Relaxed crystal structures

Ag5SbPON (Pmma), relaxed in r2SCAN+rVV10:
{"group": "Pmma", "cell": {"a": 5.3, "b": 2.784, "c": 22.497}, "sites": [["Ag", "2a", 0, 0, 0], ["Ag", "2e", 0.25, 0, 0.2011], ["Ag", "2e", 0.25, 0, 0.7853], ["Ag", "4j", 0.0032, 0.5, 0.8914], ["Sb", "2f", 0.25, 0.5, 0.3112], ["P", "2e", 0.25, 0, 0.5415], ["O", "2c", 0, 0, 0.5], ["N", "2f", 0.25, 0.5, 0.5753]]}

Ag5SbPON (P-1), relaxed in r2SCAN+rVV10:
{"group": "P-1", "cell": {"a": 5.009, "b": 5.08, "c": 53.909, "alpha": 87.56, "beta": 89.93, "gamma": 118.81}, "sites": [["N", "2i", 0.7602, -0.016, 0.0233], ["N", "2i", 0.3227, 0.4139, 0.0311], ["O", "2i", 0.8795, 0.5385, 0.0248], ["P", "2i", 0.6572, 0.6609, 0.0348], ["P", "2i", -0.0256, 0.2934, 0.0347], ["O", "2i", 0.7465, 0.686, 0.0633], ["O", "2i", 0.8795, 0.2608, 0.0634], ["P", "2i", 0.651, 0.6528, 0.092], ["P", "2i", -0.0316, 0.2866, 0.092], ["N", "2i", 0.8641, -0.0372, 0.1035], ["N", "2i", 0.3031, 0.5328, 0.0955], ["O", "2i", 0.747, 0.4091, 0.1019], ["Sb", "2i", 0.4375, 0.202, 0.1627], ["Ag", "2i", 0.1065, 0.5363, 0.1645], ["Ag", "2i", 0.7731, 0.8682, 0.1639], ["Ag", "2i", 0.758, 0.1704, 0.2085], ["Ag", "2i", 0.1037, 0.8551, 0.2086], ["Ag", "2i", 0.4415, 0.5114, 0.2085], ["Ag", "2i", 0.4106, 0.1456, 0.2552], ["Sb", "2i", 0.0761, 0.48, 0.2521], ["Ag", "2i", 0.7453, 0.8168, 0.2529], ["Ag", "2i", 0.741, 0.117, 0.2987], ["Ag", "2i", 0.0633, 0.7871, 0.2985], ["Ag", "2i", 0.4139, 0.4695, 0.2986], ["Sb", "2i", 0.3806, 0.0963, 0.3434], ["Ag", "2i", 0.0499, 0.4307, 0.3433], ["Ag", "2i", 0.7162, 0.7603, 0.3441], ["Ag", "2i", 0.7105, 0.0662, 0.3885], ["Ag", "2i", 0.0401, 0.7373, 0.3886], ["Ag", "2i", 0.3822, 0.4103, 0.3885], ["Ag", "2i", 0.3538, 0.0396, 0.4333], ["Sb", "2i", 0.019, 0.3721, 0.4334], ["Ag", "2i", 0.6874, 0.7082, 0.4337], ["Ag", "2i", 0.6724, 0.0097, 0.4786], ["Ag", "2i", 0.0121, 0.6865, 0.4786], ["Ag", "2i", 0.3484, 0.3481, 0.4786]]}

Ag5SbPON (P1), relaxed in r2SCAN+rVV10:
{"group": "P1", "cell": {"a": 5.009, "b": 4.998, "c": 55.339, "alpha": 90.64, "beta": 88.36, "gamma": 119.81}, "sites": [["P", "1a", 0, 0, 0], ["N", "1a", 0.1756, 0.8912, 0.0171], ["N", "1a", 0.637, 0.802, -0.0016], ["O", "1a", 0.08, 0.3475, 0.0072], ["O", "1a", 0.1447, 0.0394, 0.974], ["P", "1a", 0.3365, 0.69, 0.0146], ["P", "1a", 0.2777, 0.5921, 0.0677], ["N", "1a", 0.4618, 0.486, 0.0838], ["N", "1a", 0.9187, 0.3871, 0.0663], ["O", "1a", 0.359, 0.9367, 0.0749], ["O", "1a", 0.4235, 0.6386, 0.0411], ["P", "1a", 0.6172, 0.2804, 0.082], ["P", "1a", 0.5548, 0.1855, 0.1353], ["N", "1a", 0.7402, 0.0803, 0.1513], ["N", "1a", 0.1958, -0.0215, 0.1341], ["O", "1a", 0.6355, 0.5299, 0.1426], ["O", "1a", 0.6992, 0.2317, 0.1087], ["P", "1a", 0.8938, 0.8734, 0.1496], ["P", "1a", 0.8194, 0.8047, 0.2027], ["N", "1a", -0.0044, 0.6963, 0.2205], ["N", "1a", 0.4592, 0.6067, 0.2013], ["O", "1a", -0.0969, 0.1514, 0.2084], ["O", "1a", -0.0295, 0.8238, 0.1767], ["P", "1a", 0.1689, 0.4879, 0.2195], ["Ag", "1a", 0.2372, 0.4071, 0.2625], ["Sb", "1a", 0.5687, 0.0758, 0.2669], ["Ag", "1a", 0.8967, 0.7446, 0.2623], ["Ag", "1a", 0.8873, 0.4088, 0.3081], ["Ag", "1a", 0.2148, 0.0692, 0.3079], ["Ag", "1a", 0.5537, 0.7367, 0.308], ["Sb", "1a", 0.207, 0.4051, 0.3524], ["Ag", "1a", 0.5392, 0.0712, 0.3527], ["Ag", "1a", 0.8726, 0.7383, 0.352], ["Ag", "1a", 0.857, 0.4075, 0.3968], ["Ag", "1a", 0.1813, 0.0609, 0.3968], ["Ag", "1a", 0.5279, 0.7324, 0.3968], ["Ag", "1a", 0.1741, 0.4002, 0.4415], ["Sb", "1a", 0.5073, 0.0665, 0.4404], ["Ag", "1a", 0.8403, 0.733, 0.4418], ["Ag", "1a", 0.8245, 0.3996, 0.4857], ["Ag", "1a", 0.1539, 0.058, 0.4858], ["Ag", "1a", 0.4952, 0.7287, 0.4858], ["Sb", "1a", 0.1429, 0.3945, 0.5302], ["Ag", "1a", 0.4764, 0.0612, 0.5301], ["Ag", "1a", 0.8093, 0.728, 0.5306], ["Ag", "1a", 0.7923, 0.3896, 0.5748], ["Ag", "1a", 0.1298, 0.0537, 0.5749], ["Ag", "1a", 0.4664, 0.7281, 0.5749], ["Ag", "1a", 0.1199, 0.389, 0.617], ["Ag", "1a", 0.4469, 0.0523, 0.617], ["Ag", "1a", 0.7841, 0.7265, 0.6169], ["Sb", "1a", 0.7687, 0.3841, 0.6619], ["Ag", "1a", 0.1019, 0.0512, 0.6615], ["Ag", "1a", 0.4354, 0.7179, 0.6612], ["Ag", "1a", 0.0913, 0.3881, 0.706], ["Ag", "1a", 0.4192, 0.0452, 0.706], ["Ag", "1a", 0.7481, 0.717, 0.706], ["Ag", "1a", 0.7359, 0.3791, 0.7503], ["Sb", "1a", 0.0692, 0.0455, 0.7508], ["Ag", "1a", 0.4029, 0.7124, 0.7503], ["Ag", "1a", 0.0589, 0.3819, 0.7949], ["Ag", "1a", 0.3868, 0.0379, 0.7949], ["Ag", "1a", 0.7149, 0.7092, 0.7949], ["Sb", "1a", 0.7049, 0.3733, 0.8385], ["Ag", "1a", 0.0403, 0.0403, 0.84], ["Ag", "1a", 0.3717, 0.7077, 0.8399], ["Ag", "1a", 0.0274, 0.3702, 0.8843], ["Ag", "1a", 0.3533, 0.0341, 0.8851], ["Ag", "1a", 0.6928, 0.7087, 0.8843], ["Ag", "1a", 0.683, 0.3665, 0.9278], ["Sb", "1a", 0.0155, 0.0307, 0.9395], ["Ag", "1a", 0.3476, 0.6962, 0.9277]]}

Ag5Sb (P-62c), no spin, relaxed in r2SCAN+rVV10:
{"group": "P-62c", "cell": {"a": 5.182, "c": 9.461}, "sites": [["Ag", "2b", 0, 0, 0.25], ["Ag", "2c", "1/3", "2/3", 0.25], ["Ag", "6g", 0.3257, 0, 0], ["Sb", "2d", "2/3", "1/3", 0.25]]}

Ag3Sb (Pmmn), no spin, relaxed in r2SCAN+rVV10:
{"group": "Pmmn", "origin": 2, "cell": {"a": 5.955, "b": 4.852, "c": 5.277}, "sites": [["Sb", "2a", 0.25, 0.25, 0.3297], ["Ag", "2b", 0.25, 0.75, 0.6732], ["Ag", "4f", -0.0017, 0.25, 0.8456]]}

Ag5SbPON (P21), relaxed in r2SCAN+rVV10:
{"group": "P2_1", "cell": {"a": 4.904, "b": 4.646, "c": 54.183, "beta": 91.25}, "sites": [["O", "2a", 0.1151, 0.251, 0], ["P", "2a", 0.0053, 0.0005, 0.0175], ["N", "2a", 0.7596, 0.1308, 0.0316], ["N", "2a", 0.2596, 0.8698, 0.0313], ["P", "2a", 0.512, 0.0003, 0.0455], ["O", "2a", 0.3997, 0.2496, 0.0629], ["O", "2a", 0.6301, 0.75, 0.063], ["P", "2a", 0.5156, 0.5015, 0.0805], ["N", "2a", 0.2652, 0.6329, 0.094], ["N", "2a", 0.7644, 0.3723, 0.0953], ["P", "2a", 0.0192, 0.5077, 0.1096], ["O", "2a", 0.9345, 0.7639, 0.1269], ["Sb", "2a", 0.2214, 0.0938, 0.1368], ["Sb", "2a", 0.5821, 0.5912, 0.1669], ["Sb", "2a", -0.076, 0.1088, 0.1825], ["Sb", "2a", 0.3348, 0.5702, 0.2149], ["Ag", "2a", 0.5045, 0.075, 0.2404], ["Ag", "2a", 0.8496, 0.5789, 0.2418], ["Ag", "2a", 0.0144, 0.0776, 0.2691], ["Ag", "2a", 0.3641, 0.577, 0.2696], ["Ag", "2a", 0.5256, 0.0766, 0.296], ["Ag", "2a", 0.8739, 0.5774, 0.2962], ["Ag", "2a", 0.0339, 0.0773, 0.3235], ["Ag", "2a", 0.3818, 0.5766, 0.3236], ["Ag", "2a", 0.5421, 0.0771, 0.3506], ["Ag", "2a", 0.8881, 0.5771, 0.3507], ["Ag", "2a", 0.0497, 0.0772, 0.3779], ["Ag", "2a", 0.395, 0.5772, 0.378], ["Ag", "2a", 0.5565, 0.0771, 0.405], ["Ag", "2a", 0.901, 0.5772, 0.4051], ["Ag", "2a", 0.0627, 0.0772, 0.4322], ["Ag", "2a", 0.4071, 0.5772, 0.4322], ["Ag", "2a", 0.569, 0.0771, 0.4593], ["Ag", "2a", 0.9132, 0.5772, 0.4593], ["Ag", "2a", 0.0747, 0.0771, 0.4865], ["Ag", "2a", 0.4192, 0.5771, 0.4865]]}

PON (P-1), no spin, relaxed in r2SCAN+rVV10:
{"group": "P-1", "cell": {"a": 4.899, "b": 4.905, "c": 7.175, "alpha": 83.45, "beta": 103.2, "gamma": 117.45}, "sites": [["N", "2i", 0.8105, 1.0049, 0.2031], ["N", "2i", 0.4054, 0.4097, 0.2075], ["O", "2i", 0.9855, 0.5833, 0.2089], ["P", "2i", 0.7439, 0.6716, 0.2722], ["P", "2i", 0.0929, 0.3188, 0.2738], ["O", "2i", 0.8466, 0.6629, 0.4995]]}

Ag5SbPON (P-1), relaxed in r2SCAN+rVV10:
{"group": "P-1", "cell": {"a": 4.931, "b": 4.945, "c": 59.148, "alpha": 87.46, "beta": 93.91, "gamma": 118.34}, "sites": [["N", "2i", 0.7633, 1.0002, 0.024], ["N", "2i", 0.3554, 0.4073, 0.0247], ["O", "2i", 0.9339, 0.5779, 0.0245], ["P", "2i", 0.6819, 0.6682, 0.0322], ["P", "2i", 1.027, 0.3171, 0.0323], ["O", "2i", 0.7345, 0.66, 0.0591], ["O", "2i", 1.0303, 0.3355, 0.0591], ["P", "2i", 0.7379, 0.6774, 0.0859], ["P", "2i", 1.0832, 0.3272, 0.086], ["N", "2i", 1.0012, -0.0049, 0.0942], ["N", "2i", 0.4097, 0.5863, 0.0936], ["O", "2i", 0.8327, 0.4183, 0.0937], ["Sb", "2i", 0.4518, 0.0097, 0.1459], ["Sb", "2i", 0.1354, 0.3317, 0.1616], ["Sb", "2i", 0.6522, 0.8381, 0.1887], ["Sb", "2i", 0.5293, 0.0916, 0.2287], ["Ag", "2i", -0.125, 0.7629, 0.2403], ["Ag", "2i", 0.2014, 0.4267, 0.2401], ["Ag", "2i", 0.2233, 0.0839, 0.2807], ["Ag", "2i", -0.1137, 0.4145, 0.2804], ["Ag", "2i", 0.5549, 0.7525, 0.2798], ["Ag", "2i", -0.0921, 0.0685, 0.3202], ["Ag", "2i", 0.2438, 0.7361, 0.3201], ["Ag", "2i", 0.5766, 0.4037, 0.3201], ["Ag", "2i", 0.5952, 0.0541, 0.36], ["Ag", "2i", -0.0705, 0.7202, 0.36], ["Ag", "2i", 0.2621, 0.3867, 0.3601], ["Ag", "2i", 0.2824, 0.0379, 0.4001], ["Ag", "2i", -0.051, 0.3713, 0.4001], ["Ag", "2i", 0.6158, 0.7051, 0.4], ["Ag", "2i", -0.0306, 0.0229, 0.4401], ["Ag", "2i", 0.3031, 0.6897, 0.44], ["Ag", "2i", 0.6361, 0.3565, 0.44], ["Ag", "2i", 0.6563, 0.0078, 0.48], ["Ag", "2i", -0.0102, 0.6743, 0.48], ["Ag", "2i", 0.3229, 0.3408, 0.48]]}

Ag5SbPON (P1), relaxed in r2SCAN+rVV10:
{"group": "P1", "cell": {"a": 4.945, "b": 4.943, "c": 59.505, "alpha": 86.23, "beta": 94.07, "gamma": 119.8}, "sites": [["P", "1a", 0.712, 0.508, 0.9552], ["O", "1a", 0.6891, 0.7843, 0.966], ["O", "1a", 0.7509, 0.313, 0.9762], ["P", "1a", 0.7263, -0.0075, 0.9867], ["N", "1a", 0.049, 0.0905, 0.9992], ["N", "1a", 0.415, 0.8208, -0.0006], ["P", "1a", 0.2121, 0.9196, 0.012], ["O", "1a", -0.0642, 0.6003, 0.0227], ["O", "1a", 0.4198, 0.1297, 0.0325], ["P", "1a", 0.7359, 0.4043, 0.0435], ["N", "1a", 0.6333, 0.6, 0.0569], ["N", "1a", 0.927, 0.2663, 0.057], ["P", "1a", 0.6412, 0.5771, 0.0834], ["P", "1a", 0.9503, 0.26, 0.0835], ["N", "1a", 0.8569, 0.4651, 0.0965], ["O", "1a", 0.7377, -0.0928, 0.0931], ["O", "1a", 0.2953, 0.3487, 0.0923], ["N", "1a", 0.3922, 0.3115, 0.9418], ["N", "1a", 0.0172, 0.6449, 0.9417], ["P", "1a", 0.3772, 0.3346, 0.9153], ["P", "1a", 1.0021, 0.6517, 0.9152], ["N", "1a", 0.6823, 0.4483, 0.9022], ["O", "1a", 0.1278, 1.005, 0.9056], ["O", "1a", 0.2427, 0.562, 0.9064], ["Sb", "1a", 0.3621, -0.1177, 0.1453], ["Sb", "1a", 0.0375, 0.1893, 0.1609], ["Sb", "1a", 0.5387, 0.7161, 0.1896], ["Sb", "1a", 0.52, 0.0614, 0.2277], ["Ag", "1a", 0.8692, 0.7335, 0.2401], ["Ag", "1a", 0.1904, 0.3941, 0.2398], ["Ag", "1a", 0.2215, 0.0519, 0.2802], ["Ag", "1a", 0.8845, 0.3829, 0.2801], ["Ag", "1a", 0.5521, 0.7206, 0.2792], ["Ag", "1a", 0.9082, 0.0309, 0.3197], ["Ag", "1a", 0.2449, 0.6989, 0.3197], ["Ag", "1a", 0.5769, 0.3663, 0.3197], ["Ag", "1a", 0.5996, 0.0125, 0.3596], ["Ag", "1a", 0.9335, 0.6786, 0.3596], ["Ag", "1a", 0.266, 0.3448, 0.3596], ["Ag", "1a", 0.29, -0.0084, 0.3996], ["Ag", "1a", 0.9566, 0.325, 0.3996], ["Ag", "1a", 0.6235, 0.6587, 0.3995], ["Ag", "1a", 0.9798, -0.0285, 0.4396], ["Ag", "1a", 0.3135, 0.6382, 0.4396], ["Ag", "1a", 0.6464, 0.3051, 0.4396], ["Ag", "1a", 0.6697, -0.0487, 0.4795], ["Ag", "1a", 1.0033, 0.6178, 0.4795], ["Ag", "1a", 0.3362, 0.2841, 0.4796], ["Ag", "1a", 0.3601, 0.931, 0.5195], ["Ag", "1a", 0.0265, 0.2645, 0.5195], ["Ag", "1a", 0.6935, 0.5982, 0.5195], ["Ag", "1a", 0.0499, 0.9108, 0.5595], ["Ag", "1a", 0.7163, 0.2442, 0.5595], ["Ag", "1a", 0.3833, 0.5772, 0.5595], ["Ag", "1a", 0.7398, 0.8908, 0.5994], ["Ag", "1a", 0.0733, 0.5574, 0.5994], ["Ag", "1a", 0.4063, 0.2237, 0.5995], ["Ag", "1a", 0.4304, 0.8699, 0.6394], ["Ag", "1a", 0.0964, 0.2038, 0.6395], ["Ag", "1a", 0.7639, 0.5376, 0.6394], ["Ag", "1a", 0.1217, 0.8515, 0.6793], ["Ag", "1a", 0.7852, 0.1836, 0.6793], ["Ag", "1a", 0.4532, 0.5161, 0.6794], ["Ag", "1a", 0.8086, 0.8307, 0.7188], ["Ag", "1a", 0.1457, 0.4996, 0.7189], ["Ag", "1a", 0.478, 0.1619, 0.7198], ["Ag", "1a", 0.1615, 0.1491, 0.759], ["Ag", "1a", 0.8398, 0.4883, 0.7592], ["Sb", "1a", 0.5104, 0.8209, 0.7713], ["Sb", "1a", 0.4915, 0.1632, 0.8097], ["Sb", "1a", 0.9914, 0.6907, 0.8382], ["Sb", "1a", 0.6681, 0.9977, 0.8539]]}

Ag5SbPON (P1), relaxed in r2SCAN+rVV10:
{"group": "P1", "cell": {"a": 4.28, "b": 4.897, "c": 65.112, "alpha": 91.14, "beta": 89.7, "gamma": 116.58}, "sites": [["P", "1a", 0, 0, 0], ["N", "1a", 0.1839, 0.8961, 0.0168], ["O", "1a", 0.6048, 0.7331, 0.9982], ["N", "1a", -0.0078, 0.3157, 0.0043], ["O", "1a", 0.1276, -0.0175, 0.9777], ["P", "1a", 0.2788, 0.6256, 0.0134], ["P", "1a", 0.2985, 0.5792, 0.0576], ["N", "1a", 0.4981, 0.4769, 0.0732], ["O", "1a", 0.9104, 0.308, 0.0549], ["N", "1a", 0.2921, 0.8892, 0.0629], ["O", "1a", 0.4354, 0.5785, 0.0346], ["P", "1a", 0.5877, 0.2026, 0.0703], ["P", "1a", 0.6229, 0.1769, 0.1146], ["N", "1a", 0.8222, 0.0752, 0.1302], ["O", "1a", 0.2347, 0.906, 0.112], ["N", "1a", 0.6166, 0.4876, 0.1197], ["O", "1a", 0.7583, 0.1734, 0.0916], ["P", "1a", 0.9109, 0.8004, 0.1273], ["P", "1a", 0.9298, 0.7578, 0.1714], ["N", "1a", 0.1342, 0.6591, 0.1874], ["O", "1a", 0.545, 0.4933, 0.1685], ["N", "1a", 0.9245, 0.0706, 0.1774], ["O", "1a", 0.0796, 0.7691, 0.1486], ["P", "1a", 0.2402, 0.3789, 0.1869], ["Ag", "1a", 0.6003, -0.0128, 0.2103], ["Ag", "1a", 0.3225, 0.3718, 0.2246], ["Ag", "1a", 1.0095, 0.761, 0.2376], ["Ag", "1a", 0.7107, 0.1538, 0.2517], ["Ag", "1a", 0.4077, 0.5513, 0.2657], ["Ag", "1a", 0.1059, 0.9477, 0.2799], ["Ag", "1a", 0.8029, 0.3439, 0.2936], ["Ag", "1a", 0.5012, 0.742, 0.3075], ["Ag", "1a", 0.1993, 0.1395, 0.3216], ["Ag", "1a", 0.8968, 0.5358, 0.3354], ["Ag", "1a", 0.5941, 0.9315, 0.3493], ["Ag", "1a", 0.2922, 0.3285, 0.3633], ["Ag", "1a", 0.9897, 0.7251, 0.3773], ["Ag", "1a", 0.6872, 0.1222, 0.3911], ["Ag", "1a", 0.3849, 0.519, 0.4051], ["Ag", "1a", 1.0831, 0.9164, 0.4191], ["Ag", "1a", 0.7806, 0.3128, 0.433], ["Ag", "1a", 0.4781, 0.7096, 0.4469], ["Ag", "1a", 0.1757, 0.1065, 0.4609], ["Ag", "1a", 0.8732, 0.5032, 0.4748], ["Ag", "1a", 0.571, 0.9, 0.4887], ["Ag", "1a", 0.2685, 0.2971, 0.5027], ["Ag", "1a", 0.9663, 0.6939, 0.5166], ["Ag", "1a", 0.6639, 1.0903, 0.5305], ["Ag", "1a", 0.3619, 0.4874, 0.5444], ["Ag", "1a", 1.0597, 0.8845, 0.5584], ["Ag", "1a", 0.7572, 0.2809, 0.5723], ["Ag", "1a", 0.4549, 0.6773, 0.5862], ["Ag", "1a", 0.1529, 1.0743, 0.6002], ["Ag", "1a", 0.8508, 0.4708, 0.6141], ["Ag", "1a", 0.5486, 0.8678, 0.628], ["Ag", "1a", 0.2464, 0.2647, 0.642], ["Ag", "1a", 0.9442, 0.6611, 0.6559], ["Ag", "1a", 0.6422, 1.0586, 0.6698], ["Ag", "1a", 0.3408, 0.4575, 0.6839], ["Ag", "1a", 1.0389, 0.8543, 0.6977], ["Ag", "1a", 0.7361, 1.2498, 0.7116], ["Ag", "1a", 0.4296, 0.6368, 0.7258], ["Ag", "1a", 1.1239, 1.0261, 0.7394], ["Ag", "1a", 0.8191, 0.416, 0.7541], ["Sb", "1a", 0.5263, 0.8352, 0.7713], ["Sb", "1a", 1.1346, 1.0495, 0.7997], ["Sb", "1a", 0.8676, 0.5214, 0.8254], ["Sb", "1a", 0.4949, 0.7715, 0.8512], ["Sb", "1a", 0.2386, 0.2684, 0.8791], ["Sb", "1a", 0.8734, 0.5331, 0.9038], ["Sb", "1a", 0.629, 1.0554, 0.9337], ["Sb", "1a", 0.2741, 0.3388, 0.9575]]}

Ag5SbPON (P1), relaxed in r2SCAN+rVV10:
{"group": "P1", "cell": {"a": 4.461, "b": 4.323, "c": 63.572, "alpha": 88.02, "beta": 89.31, "gamma": 90.29}, "sites": [["O", "1a", 0.152, 0.25, 0], ["O", "1a", 0.859, 0.7483, 0], ["P", "1a", 0.0038, -0.0091, 0.0152], ["N", "1a", 0.7543, 0.1531, 0.0284], ["N", "1a", 0.251, 0.815, 0.0281], ["P", "1a", 0.4983, -0.0207, 0.0409], ["O", "1a", 0.3462, 0.2218, 0.0562], ["O", "1a", 0.6389, 0.7237, 0.0568], ["P", "1a", 0.4803, 0.4674, 0.0717], ["N", "1a", 0.2159, 0.6287, 0.0836], ["N", "1a", 0.712, 0.2909, 0.0861], ["P", "1a", -0.0206, 0.4399, 0.0985], ["O", "1a", 0.8821, 0.6858, 0.1151], ["P", "1a", 0.0092, 0.5077, 0.9844], ["N", "1a", 0.2643, 0.6834, 0.9719], ["N", "1a", 0.7609, 0.3452, 0.9716], ["P", "1a", 0.5125, 0.5192, 0.9587], ["O", "1a", 0.6585, 0.7764, 0.9432], ["O", "1a", 0.3657, 0.2748, 0.9438], ["P", "1a", 0.5051, 0.0306, 0.9279], ["N", "1a", 0.7509, 0.212, 0.9146], ["N", "1a", 0.2424, 0.8718, 0.9163], ["P", "1a", 0.0261, 0.0785, 0.9017], ["O", "1a", 0.1906, 0.3462, 0.8896], ["Sb", "1a", 0.2214, -0.001, 0.1205], ["Sb", "1a", -0.0177, 0.0846, 0.1626], ["Sb", "1a", 0.5455, 0.5717, 0.1654], ["Sb", "1a", 0.5294, 0.5412, 0.2111], ["Sb", "1a", 0.0901, 0.0363, 0.2155], ["Sb", "1a", 1.0749, 0.0169, 0.2609], ["Sb", "1a", 0.6351, 0.5134, 0.2633], ["Sb", "1a", 0.6132, 0.4899, 0.3083], ["Ag", "1a", 0.1097, 0.4755, 0.3339], ["Ag", "1a", 0.6133, -0.0238, 0.3346], ["Ag", "1a", 0.606, 0.4613, 0.3631], ["Ag", "1a", 1.1078, -0.0391, 0.363], ["Ag", "1a", 1.1015, 0.4468, 0.391], ["Ag", "1a", 0.6025, -0.0531, 0.391], ["Ag", "1a", 0.5968, 0.4327, 0.419], ["Ag", "1a", 1.0976, -0.0678, 0.4191], ["Ag", "1a", 1.092, 0.4175, 0.4472], ["Ag", "1a", 0.5926, -0.0814, 0.4472], ["Ag", "1a", 0.587, 0.4047, 0.4753], ["Ag", "1a", 1.0879, -0.0972, 0.4753], ["Ag", "1a", 1.0823, 0.3886, 0.5034], ["Ag", "1a", 0.5828, -0.1099, 0.5034], ["Ag", "1a", 0.5773, 0.376, 0.5316], ["Ag", "1a", 1.078, -0.1262, 0.5316], ["Ag", "1a", 1.0724, 0.3598, 0.5597], ["Ag", "1a", 0.5732, 0.8611, 0.5597], ["Ag", "1a", 0.5676, 0.3471, 0.5878], ["Ag", "1a", 1.0682, 0.8451, 0.5878], ["Ag", "1a", 1.0625, 0.3305, 0.6159], ["Ag", "1a", 0.5635, 0.8328, 0.6159], ["Ag", "1a", 0.5575, 0.3187, 0.6441], ["Ag", "1a", 1.0589, 0.8158, 0.6441], ["Ag", "1a", 1.0523, 0.3009, 0.6722], ["Ag", "1a", 0.5545, 0.8048, 0.6722], ["Ag", "1a", 0.547, 0.2909, 0.7003], ["Ag", "1a", 1.05, 0.7859, 0.7003], ["Ag", "1a", 1.042, 0.2707, 0.7285], ["Ag", "1a", 0.5453, 0.7773, 0.7285], ["Ag", "1a", 0.537, 0.2636, 0.7566], ["Ag", "1a", 1.0405, 0.7557, 0.7566], ["Ag", "1a", 1.0326, 0.2415, 0.7847], ["Ag", "1a", 0.5354, 0.7491, 0.7846], ["Ag", "1a", 0.5303, 0.2324, 0.8128], ["Ag", "1a", 1.0281, 0.7294, 0.8128], ["Ag", "1a", 1.0334, 0.2213, 0.8409], ["Ag", "1a", 0.5153, 0.7128, 0.8407], ["Ag", "1a", 0.5571, 0.1891, 0.8686], ["Ag", "1a", 0.9781, 0.7277, 0.8712]]}

Ag5SbPON (P1), relaxed in r2SCAN+rVV10:
{"group": "P1", "cell": {"a": 4.254, "b": 4.833, "c": 65.877, "alpha": 91.87, "beta": 90.02, "gamma": 116.29}, "sites": [["P", "1a", 0, 0, 0], ["O", "1a", 0.2031, 0.8925, 0.0159], ["N", "1a", 0.616, 0.7129, 0.9969], ["N", "1a", 0.995, 0.3091, 0.0076], ["O", "1a", 0.1957, 1.0391, 0.9795], ["P", "1a", 0.3249, 0.6193, 0.0147], ["P", "1a", 0.3289, 0.6362, 0.0576], ["O", "1a", 0.5167, 0.5233, 0.0742], ["O", "1a", 0.9379, 0.3635, 0.0577], ["N", "1a", 0.3264, 0.9423, 0.0661], ["N", "1a", 0.4878, 0.6266, 0.0364], ["P", "1a", 0.6349, 0.2531, 0.0739], ["P", "1a", 0.6409, 0.2717, 0.1167], ["O", "1a", 0.8284, 0.1587, 0.1333], ["O", "1a", 0.2497, 0.9994, 0.1168], ["N", "1a", 0.6379, 0.5777, 0.1252], ["N", "1a", 0.8001, 0.2634, 0.0955], ["P", "1a", 0.9465, 0.8884, 0.133], ["P", "1a", 0.9427, 0.8836, 0.1757], ["O", "1a", 0.1301, 0.7703, 0.1923], ["O", "1a", 0.5514, 0.6161, 0.1752], ["N", "1a", 0.9431, 0.1894, 0.1855], ["N", "1a", 0.1129, 0.8986, 0.1546], ["P", "1a", 0.2687, 0.5048, 0.1938], ["Ag", "1a", 0.6971, 1.1247, 0.22], ["Ag", "1a", 0.4046, 0.5186, 0.2318], ["Ag", "1a", 0.0974, 0.9093, 0.2461], ["Ag", "1a", 0.7928, 0.3047, 0.2602], ["Ag", "1a", 0.491, 0.6978, 0.2737], ["Ag", "1a", 0.1887, 1.0945, 0.2883], ["Ag", "1a", 0.8875, 0.4895, 0.3019], ["Ag", "1a", 0.5859, 0.887, 0.3157], ["Ag", "1a", 0.2857, 0.2845, 0.3301], ["Ag", "1a", 0.9836, 0.6801, 0.3437], ["Ag", "1a", 0.6816, 1.0756, 0.3577], ["Ag", "1a", 0.38, 0.4723, 0.3718], ["Ag", "1a", 1.0776, 0.867, 0.3856], ["Ag", "1a", 0.7763, 0.263, 0.3996], ["Ag", "1a", 0.475, 0.6593, 0.4136], ["Ag", "1a", 0.1738, 1.055, 0.4275], ["Ag", "1a", 0.8724, 0.4513, 0.4414], ["Ag", "1a", 0.5712, 0.8474, 0.4555], ["Ag", "1a", 0.2697, 0.2432, 0.4693], ["Ag", "1a", 0.9691, 0.6395, 0.4833], ["Ag", "1a", 0.6683, 1.0363, 0.4973], ["Ag", "1a", 0.3667, 0.4317, 0.5112], ["Ag", "1a", 1.0655, 0.8274, 0.5251], ["Ag", "1a", 0.7643, 0.224, 0.5392], ["Ag", "1a", 0.4631, 0.6202, 0.553], ["Ag", "1a", 0.1611, 1.0159, 0.567], ["Ag", "1a", 0.8593, 0.4117, 0.581], ["Ag", "1a", 0.5577, 0.8078, 0.5949], ["Ag", "1a", 0.2564, 0.2044, 0.6089], ["Ag", "1a", 0.9544, 0.6004, 0.6229], ["Ag", "1a", 0.6527, 0.9961, 0.6367], ["Ag", "1a", 0.3512, 0.3922, 0.6508], ["Ag", "1a", 1.0498, 0.7884, 0.6647], ["Ag", "1a", 0.7482, 0.1845, 0.6786], ["Ag", "1a", 0.4475, 0.5826, 0.6926], ["Ag", "1a", 0.1466, 0.98, 0.7066], ["Ag", "1a", 0.8447, 0.3756, 0.7204], ["Ag", "1a", 0.5391, 0.7633, 0.7345], ["Ag", "1a", 0.235, 0.1539, 0.7482], ["Ag", "1a", 0.9311, 0.5456, 0.7629], ["Sb", "1a", 0.641, 0.965, 0.7798], ["Sb", "1a", 0.2458, 0.1707, 0.8088], ["Sb", "1a", 0.9803, 0.6411, 0.8337], ["Sb", "1a", 0.609, 0.8934, 0.8602], ["Sb", "1a", 0.3533, 0.3839, 0.8867], ["Sb", "1a", 0.9884, 0.6471, 0.9123], ["Sb", "1a", 0.7428, 0.1521, 0.9401], ["Sb", "1a", 0.4056, 0.4577, 0.9645]]}

Ag5SbPON (P21), relaxed in r2SCAN+rVV10:
{"group": "P2_1", "cell": {"a": 6.462, "b": 4.305, "c": 10.919, "beta": 81.48}, "sites": [["P", "2a", 0.142, 0, 0.0189], ["N", "2a", 0.04, 0.2453, -0.0714], ["O", "2a", 0.2022, 1.1651, 0.1372], ["Ag", "2a", 0.289, 0.3879, 0.7724], ["Ag", "2a", -0.0243, 0.3887, 0.2988], ["Ag", "2a", 0.5268, 0.3465, 0.0889], ["Ag", "2a", 0.2633, 0.8658, 0.3296], ["Ag", "2a", 0.1378, 0.3769, 0.5261], ["Sb", "2a", 0.5389, 0.3783, 0.3773]]}
